Relaxed crystal structures

Bi12NiO20 (C2), relaxed in r2SCAN+U:
{"group": "C2", "cell": {"a": 14.282, "b": 10.221, "c": 10.156, "beta": 134.61}, "sites": [["Bi", "4c", 0.0104, 0, 0.8365], ["Bi", "4c", 0.0191, 0.3633, 0.1972], ["Bi", "4c", 0.1705, 0.6742, 0.4873], ["Bi", "4c", 0.1824, 0.014, 0.6674], ["Bi", "4c", 0.182, 0.7062, 0.865], ["Bi", "4c", 0.1831, 0.3681, 0.6988], ["Ni", "2a", 0, 0.6915, 0], ["O", "4c", 0.0114, 0.4371, 0.6443], ["O", "4c", 0.0142, 0.9421, 0.3821], ["O", "4c", 0.0968, 0.7985, 0.2081], ["O", "4c", 0.1148, 0.5982, 0.0164], ["O", "4c", 0.1274, 0.1828, 0.8802], ["O", "4c", 0.1388, 0.2065, 0.3916], ["O", "4c", 0.1943, 0.8885, 0.9982], ["O", "4c", 0.1948, 0.498, 0.3894], ["O", "4c", 0.2494, 0.3247, 0.2374], ["O", "4c", 0.2486, 0.5585, 0.7356]]}

NiScO2 (R-3m), relaxed in r2SCAN+U:
{"group": "R-3m", "cell": {"a": 3.22, "c": 17.123}, "sites": [["Ni", "3a", 0, 0, 0], ["Sc", "3b", 0, 0, 0.5], ["O", "6c", 0, 0, 0.1075]]}

NiFe2O4 (Imma), relaxed in r2SCAN+U:
{"group": "Imma", "cell": {"a": 5.889, "b": 11.985, "c": 8.351}, "sites": [["Fe", "4a", 0, 0, 0], ["Fe", "4e", 0, 0.25, 0.9827], ["Ni", "8g", 0.25, 0.1282, 0.25], ["Fe", "8h", 0, 0.1172, 0.6258], ["O", "4e", 0, 0.25, 0.2235], ["O", "4e", 0, 0.25, 0.7498], ["O", "8h", 0, 0.0081, 0.2402], ["O", "16j", 0.2347, 0.1238, 0.0001]]}

NiFe2O4 (I212121), relaxed in r2SCAN+U:
{"group": "I2_12_12_1", "cell": {"a": 5.888, "b": 11.937, "c": 8.362}, "sites": [["Ni", "4a", -0.0011, 0, 0.25], ["Fe", "4c", 0, 0.25, 0.2277], ["Ni", "4b", 0.25, 0.8744, 0], ["Fe", "4b", 0.25, 0.6264, 0], ["Fe", "8d", 0.0036, 0.1175, 0.8715], ["O", "4c", 0, 0.25, 0.4781], ["O", "4c", 0, 0.25, 0.9982], ["O", "8d", 0.9934, 0.0104, 0.4975], ["O", "8d", 0.233, 0.1263, 0.2524], ["O", "8d", 0.7591, 0.1277, 0.2577]]}

NiOs2O6 (P42/mnm), relaxed in r2SCAN+U:
{"group": "P4_2/mnm", "cell": {"a": 4.587, "c": 9.146}, "sites": [["Ni", "2a", 0, 0, 0], ["Os", "4e", 0, 0, 0.3299], ["O", "4f", 0.316, 0.316, 0], ["O", "8j", 0.2994, 0.2994, 0.3256]]}

NiTcO3 (R-3), relaxed in r2SCAN+U:
{"group": "R-3", "cell": {"a": 5.031, "c": 14.286}, "sites": [["Ni", "6c", 0, 0, 0.3495], ["Tc", "6c", 0, 0, 0.1536], ["O", "18f", 0.3133, 0.0027, 0.2483]]}

NiTcO3 (R3c), relaxed in r2SCAN+U:
{"group": "R3c", "cell": {"a": 5.078, "c": 14.026}, "sites": [["Ni", "6a", 0, 0, 0.297], ["Tc", "6a", 0, 0, -0.0046], ["O", "18b", 0.0327, 0.3499, 0.0688]]}

Ni3Fe3O8 (Imma), relaxed in r2SCAN+U:
{"group": "Imma", "cell": {"a": 5.829, "b": 11.812, "c": 8.367}, "sites": [["Ni", "4a", 0, 0, 0], ["Fe", "4e", 0, 0.25, 0.9784], ["Ni", "8g", 0.25, 0.1274, 0.25], ["Fe", "8h", 0, 0.1161, 0.6225], ["O", "4e", 0, 0.25, 0.231], ["O", "4e", 0, 0.25, 0.7491], ["O", "8h", 0, 0.0131, 0.243], ["O", "16j", 0.2359, 0.1259, 0.0051]]}

NiFe2O4 (Pmma), relaxed in r2SCAN+U:
{"group": "Pmma", "cell": {"a": 5.885, "b": 3.03, "c": 8.304}, "sites": [["Fe", "2a", 0, 0, 0], ["Fe", "2e", 0.25, 0, 0.3677], ["Ni", "2f", 0.25, 0.5, 0.7335], ["O", "2f", 0.25, 0.5, 0.9919], ["O", "2f", 0.25, 0.5, 0.4936], ["O", "4i", 0.4875, 0, 0.7662]]}

NiFe2O4 (Ima2), relaxed in r2SCAN+U:
{"group": "Ima2", "cell": {"a": 5.902, "b": 8.349, "c": 11.944}, "sites": [["Ni", "4b", 0.25, 0.7519, 0], ["Fe", "4b", 0.25, 0.7272, 0.2474], ["Ni", "4a", 0, 0, 0.1238], ["Fe", "4a", 0, 0, 0.3722], ["Fe", "4b", 0.25, 0.3689, 0.119], ["Fe", "4b", 0.25, 0.3732, 0.384], ["O", "4b", 0.25, 0.9792, 0.2554], ["O", "4b", 0.25, 0.4979, 0.2505], ["O", "4b", 0.25, 0.9952, 0.0089], ["O", "4b", 0.25, 0.0007, 0.4882], ["O", "8c", 0.4849, 0.7531, 0.1269], ["O", "8c", 0.4883, 0.7572, 0.3729]]}
